Relaxed structures: P6/mmm HfB2(10-11) on P63/mmc PtSb(10-11)

6 cells of HfB2(10-11) on 3 of PtSb(10-11), with [10-1-2] along [1-10-1]; the film is strained by +3.9% and −4.5% in the plane and +0.4% along its normal. The learned potential PET-MAD placed the film on the substrate, for up to three pairs of terminations. DFT then relaxed up to 6 Å on each side of the interface, with the rest of the substrate held and the rest of the film rigid, and the same atoms of each slab alone.

The interface (72 B, 36 Hf, 24 Pt and 24 Sb atoms), relaxed in r2SCAN+rVV10:
156
Lattice="-6.2399 -6.5919 0 6.2399 -6.5919 0 0 0 38.4" pbc="T T F"
Sb -4.163 -5.138 7.535
Sb -0.003 -5.138 7.535
Sb 4.157 -5.138 7.535
Pt -0.004 -9.967 7.992
Sb -2.084 -8.316 7.984
Sb 2.076 -8.316 7.984
Pt -2.084 -3.375 7.992
Pt 2.076 -3.375 7.992
Sb -0.004 -1.724 7.984
Pt -0.009 -12.448 9.265
Pt -2.089 -5.856 9.265
Pt 2.071 -5.856 9.265
Sb 0.001 -10.01 10.588
Sb -2.079 -3.418 10.588
Sb 2.081 -3.418 10.588
Pt -2.079 -8.206 10.758
Pt 2.081 -8.206 10.758
Pt 0.001 -1.615 10.758
Sb -4.162 -6.383 10.995
Sb -0.003 -6.383 10.995
Sb 4.157 -6.383 10.995
Pt -2.08 -10.53 12.303
Pt 2.08 -10.53 12.303
Pt 0 -3.938 12.303
Sb -2.058 -8.109 13.647
Sb 2.069 -8.069 13.557
Sb 0.055 -1.507 13.639
Pt 4.203 -6.322 13.677
Pt -0.018 -6.275 13.803
Pt -4.081 -6.28 13.936
Sb 0.066 -11.07 14.023
Sb -2.08 -4.375 14.018
Sb 2.055 -4.361 14.012
Pt 4.088 -8.531 15.341
Pt 0.127 -8.771 15.38
Pt -4.181 -8.696 15.516
Sb 3.99 -5.601 16.216
Sb 0.035 -6.193 16.49
Sb -4.111 -6.188 16.701
Pt -1.988 -4.374 16.706
Sb -0.04 -2.573 17.127
Sb 2.098 -9.399 17.175
Sb -1.843 -9.14 17.218
Pt 0.102 -11.192 17.661
Pt 2.188 -6.767 17.771
Pt 2.218 -3.857 18.043
Pt 4.944 -7.073 18.117
Pt -1.922 -6.659 18.238
B 0.913 -10.403 19.598
B -1.202 -8.208 19.714
B 2.961 -6.07 19.695
B 0.852 -3.816 19.73
B -3.322 -6.053 19.794
B -1.188 -1.713 19.808
Hf -1.534 -10.78 19.936
Hf -5.672 -6.367 19.949
Hf 0.538 -6.382 19.95
Hf -1.545 -4.198 19.892
Hf 2.651 -8.57 19.966
Hf -3.612 -8.54 19.989
B 0.239 -8.91 20.285
B -3.928 -4.523 20.316
B 2.313 -4.548 20.317
B -1.873 -6.736 20.449
B 4.391 -6.749 20.373
B 0.248 -2.353 20.414
B 1.029 -8.076 21.741
B 5.196 -5.874 21.748
B 3.112 -3.678 21.743
B -1.05 -5.867 21.774
B -3.139 -3.69 21.757
B 1.031 -1.49 21.8
Hf 0.698 -10.621 22.104
Hf -1.376 -8.431 22.137
Hf 2.783 -6.231 22.123
Hf 0.707 -4.04 22.133
Hf -3.462 -6.224 22.169
Hf -1.37 -1.839 22.15
B -1.698 -10.961 22.45
B -3.778 -8.77 22.475
B 2.457 -8.771 22.459
B -5.858 -6.569 22.472
B 0.386 -6.569 22.461
B -1.703 -4.37 22.46
B -0.921 -10.145 23.913
B -2.999 -7.951 23.923
B 3.234 -7.947 23.918
B 1.161 -5.753 23.919
B -5.087 -5.746 23.92
B -0.924 -3.554 23.917
Hf 0.837 -8.29 24.266
Hf -1.239 -6.091 24.273
Hf 4.998 -6.086 24.268
Hf -3.329 -3.892 24.269
Hf 2.921 -3.896 24.267
Hf 0.837 -1.7 24.281
B 0.507 -10.839 24.628
B -1.573 -8.642 24.628
B -3.653 -6.445 24.628
B 2.587 -6.445 24.628
B 0.507 -4.247 24.628
B -1.573 -2.05 24.628
B 1.297 -10.001 26.064
B -0.783 -7.804 26.064
B -2.863 -5.606 26.064
B 3.377 -5.606 26.064
B 1.297 -3.409 26.064
B -0.783 -1.212 26.064
Hf -1.12 -10.362 26.411
Hf -3.2 -8.164 26.411
Hf 3.04 -8.164 26.411
Hf -5.28 -5.967 26.411
Hf 0.96 -5.967 26.411
Hf -1.12 -3.77 26.411
B 0.639 -8.503 26.763
B -1.441 -6.306 26.763
B 4.799 -6.306 26.763
B -3.521 -4.109 26.763
B 2.719 -4.109 26.763
B 0.639 -1.911 26.763
B -0.662 -12.071 28.218
B -2.742 -9.873 28.218
B -4.822 -7.676 28.218
B 1.418 -7.676 28.218
B -0.662 -5.479 28.218
B -2.742 -3.281 28.218
Hf 1.094 -10.214 28.524
Hf -0.986 -8.017 28.524
Hf -3.066 -5.82 28.524
Hf 3.174 -5.819 28.524
Hf 1.095 -3.622 28.524
Hf -0.986 -1.425 28.524
B -1.298 -10.553 28.899
B -3.378 -8.356 28.899
B 2.862 -8.356 28.899
B -5.458 -6.159 28.899
B 0.782 -6.159 28.899
B -1.298 -3.961 28.899
B -0.491 -9.685 30.431
B -2.571 -7.488 30.431
B 3.669 -7.488 30.431
B -4.651 -5.29 30.431
B 1.589 -5.29 30.431
B -0.491 -3.093 30.431
Hf -0.813 -12.242 30.664
Hf -2.893 -10.044 30.664
Hf -4.973 -7.847 30.664
Hf 1.267 -7.847 30.664
Hf -0.813 -5.65 30.664
Hf -2.893 -3.453 30.664
B 0.993 -10.332 30.919
B -1.087 -8.134 30.919
B -3.167 -5.937 30.919
B 3.073 -5.937 30.919
B 0.993 -3.74 30.919
B -1.087 -1.543 30.919

The slab of P63/mmc PtSb(10-11) alone (24 Pt and 24 Sb atoms), relaxed in r2SCAN+rVV10:
48
Lattice="-6.2399 -6.5919 0 6.2399 -6.5919 0 0 0 24" pbc="T T F"
Sb -4.163 -5.138 6.864
Sb -0.003 -5.138 6.864
Sb 4.157 -5.138 6.864
Pt -0.004 -9.967 7.321
Sb -2.084 -8.316 7.313
Sb 2.076 -8.316 7.313
Pt -2.084 -3.375 7.321
Pt 2.076 -3.375 7.321
Sb -0.004 -1.724 7.313
Pt -0.009 -12.448 8.594
Pt -2.089 -5.856 8.594
Pt 2.071 -5.856 8.594
Sb 0.001 -10.01 9.918
Sb -2.079 -3.418 9.918
Sb 2.081 -3.418 9.918
Pt -2.079 -8.206 10.087
Pt 2.081 -8.206 10.087
Pt 0.001 -1.615 10.087
Sb -4.162 -6.383 10.324
Sb -0.003 -6.383 10.324
Sb 4.157 -6.383 10.324
Pt -2.08 -10.53 11.632
Pt 2.08 -10.53 11.632
Pt 0 -3.938 11.632
Sb -2.079 -8.055 12.914
Sb 2.081 -8.055 12.914
Sb 0.001 -1.463 12.914
Pt -4.156 -6.202 13.17
Pt 0.004 -6.202 13.17
Pt 4.164 -6.202 13.17
Sb 0.003 -11 13.353
Sb -2.077 -4.408 13.353
Sb 2.083 -4.408 13.353
Pt -4.161 -8.569 14.607
Pt -0.001 -8.569 14.607
Pt 4.159 -8.569 14.607
Sb -4.147 -6.091 15.919
Sb 0.013 -6.091 15.919
Sb 4.173 -6.091 15.919
Pt 0.015 -10.911 16.026
Pt -2.065 -4.319 16.026
Pt 2.095 -4.319 16.026
Sb -2.068 -9.263 16.508
Sb 2.092 -9.263 16.508
Sb 0.012 -2.671 16.508
Pt -2.067 -6.824 17.194
Pt 2.093 -6.824 17.194
Pt 0.013 -0.232 17.194

The strained slab of P6/mmm HfB2(10-11) alone (72 B and 36 Hf atoms), relaxed in r2SCAN+rVV10:
108
Lattice="-6.2399 -6.5919 0 6.2399 -6.5919 0 0 0 25.6" pbc="T T F"
B 0.799 -10.531 7.186
B -1.281 -8.334 7.186
B -3.361 -6.136 7.186
B 2.879 -6.136 7.186
B 0.798 -3.939 7.186
B -1.281 -1.742 7.186
Hf -1.533 -10.787 7.446
Hf -3.613 -8.59 7.446
Hf 2.627 -8.59 7.446
Hf -5.693 -6.392 7.446
Hf 0.547 -6.392 7.446
Hf -1.533 -4.195 7.446
B 0.208 -8.972 7.691
B -1.872 -6.775 7.691
B 4.368 -6.776 7.691
B -3.952 -4.578 7.691
B 2.287 -4.577 7.691
B 0.208 -2.381 7.691
B 1.018 -8.1 9.204
B -1.062 -5.902 9.204
B 5.178 -5.902 9.204
B -3.142 -3.705 9.204
B 3.098 -3.705 9.204
B 1.018 -1.508 9.204
Hf 0.701 -10.646 9.603
Hf -1.379 -8.448 9.603
Hf -3.459 -6.251 9.603
Hf 2.781 -6.251 9.603
Hf 0.701 -4.054 9.603
Hf -1.379 -1.856 9.603
B -1.706 -10.985 9.913
B -3.786 -8.788 9.913
B 2.454 -8.788 9.913
B -5.867 -6.591 9.913
B 0.373 -6.591 9.913
B -1.706 -4.393 9.913
B -0.927 -10.163 11.379
B -3.007 -7.965 11.379
B 3.233 -7.965 11.379
B -5.087 -5.768 11.379
B 1.153 -5.768 11.379
B -0.927 -3.571 11.379
Hf 0.837 -8.3 11.719
Hf -1.243 -6.103 11.719
Hf 4.997 -6.103 11.719
Hf -3.323 -3.906 11.719
Hf 2.917 -3.906 11.719
Hf 0.837 -1.709 11.719
B 0.506 -10.854 12.085
B -1.574 -8.657 12.085
B -3.654 -6.459 12.085
B 2.586 -6.459 12.085
B 0.506 -4.262 12.085
B -1.574 -2.065 12.085
B 1.296 -10.015 13.52
B -0.784 -7.818 13.52
B -2.864 -5.621 13.52
B 3.376 -5.621 13.52
B 1.296 -3.424 13.52
B -0.784 -1.226 13.52
Hf -1.121 -10.376 13.867
Hf -3.2 -8.179 13.867
Hf 3.039 -8.179 13.867
Hf -5.281 -5.982 13.867
Hf 0.959 -5.982 13.867
Hf -1.121 -3.784 13.867
B 0.638 -8.518 14.219
B -1.441 -6.32 14.219
B 4.798 -6.32 14.219
B -3.522 -4.123 14.219
B 2.719 -4.123 14.219
B 0.638 -1.926 14.219
B -0.663 -12.085 15.674
B -2.743 -9.888 15.674
B -4.823 -7.691 15.674
B 1.417 -7.691 15.674
B -0.663 -5.493 15.674
B -2.743 -3.296 15.674
Hf 1.094 -10.229 15.98
Hf -0.986 -8.031 15.98
Hf -3.066 -5.834 15.98
Hf 3.174 -5.834 15.98
Hf 1.094 -3.637 15.98
Hf -0.986 -1.439 15.98
B -1.299 -10.568 16.356
B -3.379 -8.37 16.356
B 2.861 -8.37 16.356
B -5.459 -6.173 16.356
B 0.781 -6.173 16.356
B -1.299 -3.976 16.356
B -0.492 -9.699 17.887
B -2.572 -7.502 17.887
B 3.668 -7.502 17.887
B -4.652 -5.305 17.887
B 1.588 -5.305 17.887
B -0.492 -3.107 17.887
Hf -0.814 -12.256 18.12
Hf -2.894 -10.059 18.12
Hf -4.974 -7.862 18.12
Hf 1.266 -7.862 18.12
Hf -0.814 -5.664 18.12
Hf -2.894 -3.467 18.12
B 0.992 -10.346 18.375
B -1.088 -8.149 18.375
B -3.168 -5.952 18.375
B 3.072 -5.952 18.375
B 0.992 -3.754 18.375
B -1.088 -1.557 18.375

The interface (72 B, 36 Hf, 24 Pt and 24 Sb atoms), relaxed in r2SCAN+rVV10:
156
Lattice="-6.2399 -6.5919 0 6.2399 -6.5919 0 0 0 38.4" pbc="T T F"
Pt -4.159 -7.635 7.4
Pt 0.001 -7.635 7.4
Pt 4.16 -7.635 7.4
Sb -4.15 -5.185 8
Sb 0.01 -5.185 8
Sb 4.17 -5.185 8
Pt 0.011 -10.154 8.455
Pt -2.069 -3.562 8.455
Pt 2.091 -3.562 8.455
Sb -2.075 -8.398 8.691
Sb 2.085 -8.398 8.691
Sb 0.005 -1.806 8.691
Pt -0.011 -12.457 9.913
Pt -2.091 -5.865 9.913
Pt 2.069 -5.865 9.913
Sb 0.002 -10.03 11.191
Sb -2.078 -3.438 11.191
Sb 2.082 -3.438 11.191
Pt -2.079 -8.206 11.408
Pt 2.081 -8.206 11.408
Pt 0.001 -1.614 11.408
Sb -4.163 -6.397 11.651
Sb -0.003 -6.397 11.651
Sb 4.157 -6.397 11.651
Pt 2.025 -10.583 12.899
Pt 0.054 -3.924 12.938
Pt -2.081 -10.484 12.95
Sb -2.016 -8.051 14.148
Sb 2.076 -8.083 14.104
Sb 0.01 -1.453 14.144
Pt 0.156 -6.198 14.447
Pt 4.047 -6.185 14.367
Pt -4.102 -6.442 14.466
Sb -2.091 -4.508 14.506
Sb 0.075 -11.232 14.812
Sb 2.098 -4.255 14.824
Pt 0.063 -8.682 15.821
Pt 4.105 -8.684 15.776
Sb 4.185 -6.361 17.012
Sb 0.069 -6.266 17.176
Pt -2.131 -4.805 17.221
Pt 2.137 -2.835 17.253
Sb 2.024 -9.61 17.43
Sb -3.932 -6.754 17.511
Sb -1.553 -9.586 17.703
Sb -0.448 -2.761 17.705
Pt 0.161 -11.727 17.774
Pt 2.262 -5.326 18.423
B 0.914 -11.122 19.785
B -1.17 -8.934 19.848
B -3.304 -6.757 19.85
B -1.152 -2.355 19.836
B 2.94 -6.809 19.889
B 0.858 -4.604 19.941
Hf -1.539 -4.964 19.997
Hf -1.53 -11.563 20.122
Hf -5.691 -7.125 20.055
Hf 0.568 -7.149 20.086
Hf 2.616 -2.763 20.051
Hf 2.652 -9.329 20.174
B -1.858 -7.455 20.427
B 4.396 -7.469 20.44
B 0.246 -9.649 20.479
B -3.93 -5.263 20.48
B 0.252 -3.091 20.526
B 2.297 -5.307 20.607
B 1.022 -8.835 21.912
B -1.061 -6.637 21.887
B 5.196 -6.633 21.896
B -3.129 -4.442 21.898
B 3.116 -4.42 21.92
B 1.038 -2.237 21.911
Hf 0.703 -11.37 22.259
Hf -1.384 -9.18 22.263
Hf -3.459 -6.983 22.272
Hf 2.793 -6.986 22.295
Hf 0.694 -4.79 22.302
Hf -1.365 -2.584 22.263
B 2.461 -9.527 22.615
B 0.374 -7.325 22.599
B -1.702 -5.135 22.595
B 4.551 -5.122 22.608
B 2.464 -2.919 22.611
B 0.386 -0.729 22.589
B -0.917 -10.895 24.056
B -3 -8.696 24.06
B 3.238 -8.703 24.063
B -5.08 -6.499 24.053
B 1.153 -6.504 24.063
B -0.929 -4.308 24.061
Hf 0.837 -9.039 24.412
Hf -1.246 -6.845 24.412
Hf 5.002 -6.843 24.412
Hf -3.322 -4.647 24.411
Hf 2.923 -4.642 24.416
Hf 0.836 -2.444 24.414
B 0.508 -11.591 24.77
B -1.572 -9.394 24.77
B -3.652 -7.197 24.77
B 2.588 -7.197 24.77
B 0.508 -4.999 24.77
B -1.572 -2.802 24.77
B 1.298 -10.753 26.206
B -0.782 -8.556 26.206
B -2.862 -6.358 26.206
B 3.378 -6.358 26.206
B 1.298 -4.161 26.206
B -0.782 -1.964 26.206
Hf -1.119 -11.113 26.553
Hf -3.199 -8.916 26.553
Hf 3.041 -8.916 26.553
Hf -5.279 -6.719 26.553
Hf 0.961 -6.719 26.553
Hf -1.119 -4.521 26.553
B 0.64 -9.255 26.905
B -1.44 -7.058 26.905
B 4.8 -7.058 26.905
B -3.52 -4.86 26.905
B 2.72 -4.86 26.905
B 0.64 -2.663 26.905
B 1.419 -8.428 28.359
B -0.661 -6.231 28.359
B 5.579 -6.231 28.359
B -2.74 -4.033 28.359
B 3.499 -4.033 28.359
B 1.419 -1.836 28.359
Hf 1.096 -10.966 28.666
Hf -0.984 -8.769 28.666
Hf -3.064 -6.571 28.666
Hf 3.175 -6.571 28.666
Hf 1.095 -4.374 28.666
Hf -0.985 -2.177 28.666
B -1.297 -11.305 29.041
B -3.377 -9.108 29.041
B 2.863 -9.108 29.041
B -5.457 -6.91 29.041
B 0.783 -6.91 29.041
B -1.297 -4.713 29.041
B -0.49 -10.437 30.573
B -2.57 -8.239 30.573
B 3.67 -8.239 30.573
B -4.65 -6.042 30.573
B 1.59 -6.042 30.573
B -0.49 -3.845 30.573
Hf 1.268 -8.599 30.805
Hf -0.812 -6.402 30.805
Hf 5.428 -6.402 30.805
Hf -2.892 -4.204 30.805
Hf 3.348 -4.204 30.805
Hf 1.268 -2.007 30.805
B 0.994 -11.084 31.061
B -1.086 -8.886 31.061
B -3.166 -6.689 31.061
B 3.074 -6.689 31.061
B 0.994 -4.492 31.061
B -1.086 -2.294 31.061

The slab of P63/mmc PtSb(10-11) alone (24 Pt and 24 Sb atoms), relaxed in r2SCAN+rVV10:
48
Lattice="-6.2399 -6.5919 0 6.2399 -6.5919 0 0 0 24" pbc="T T F"
Pt -4.159 -7.635 6.863
Pt 0.001 -7.635 6.863
Pt 4.16 -7.635 6.863
Sb -4.15 -5.185 7.462
Sb 0.01 -5.185 7.462
Sb 4.17 -5.185 7.462
Pt 0.011 -10.154 7.917
Pt -2.069 -3.562 7.917
Pt 2.091 -3.562 7.917
Sb -2.075 -8.398 8.154
Sb 2.085 -8.398 8.154
Sb 0.005 -1.806 8.154
Pt -0.011 -12.457 9.376
Pt -2.091 -5.865 9.376
Pt 2.069 -5.865 9.376
Sb 0.002 -10.03 10.654
Sb -2.078 -3.438 10.654
Sb 2.082 -3.438 10.654
Pt -2.079 -8.206 10.87
Pt 2.081 -8.206 10.87
Pt 0.001 -1.614 10.87
Sb -4.163 -6.397 11.114
Sb -0.003 -6.397 11.114
Sb 4.157 -6.397 11.114
Pt -2.079 -10.515 12.357
Pt 2.081 -10.516 12.357
Pt 0.001 -3.924 12.357
Sb -2.079 -8.044 13.722
Sb 2.081 -8.044 13.722
Sb 0.001 -1.452 13.722
Sb 0.002 -10.993 14.043
Pt -4.157 -6.197 13.962
Pt 0.003 -6.197 13.962
Pt 4.163 -6.197 13.962
Sb -2.078 -4.401 14.043
Sb 2.082 -4.401 14.043
Pt -4.161 -8.57 15.434
Pt -0.001 -8.57 15.434
Pt 4.159 -8.569 15.435
Pt 0.007 -11.089 16.618
Pt -2.073 -4.497 16.618
Pt 2.087 -4.497 16.618
Sb -4.154 -6.15 16.745
Sb 0.006 -6.15 16.745
Sb 4.166 -6.15 16.744
Sb -2.076 -9.367 17.152
Sb 2.083 -9.367 17.152
Sb 0.004 -2.775 17.152
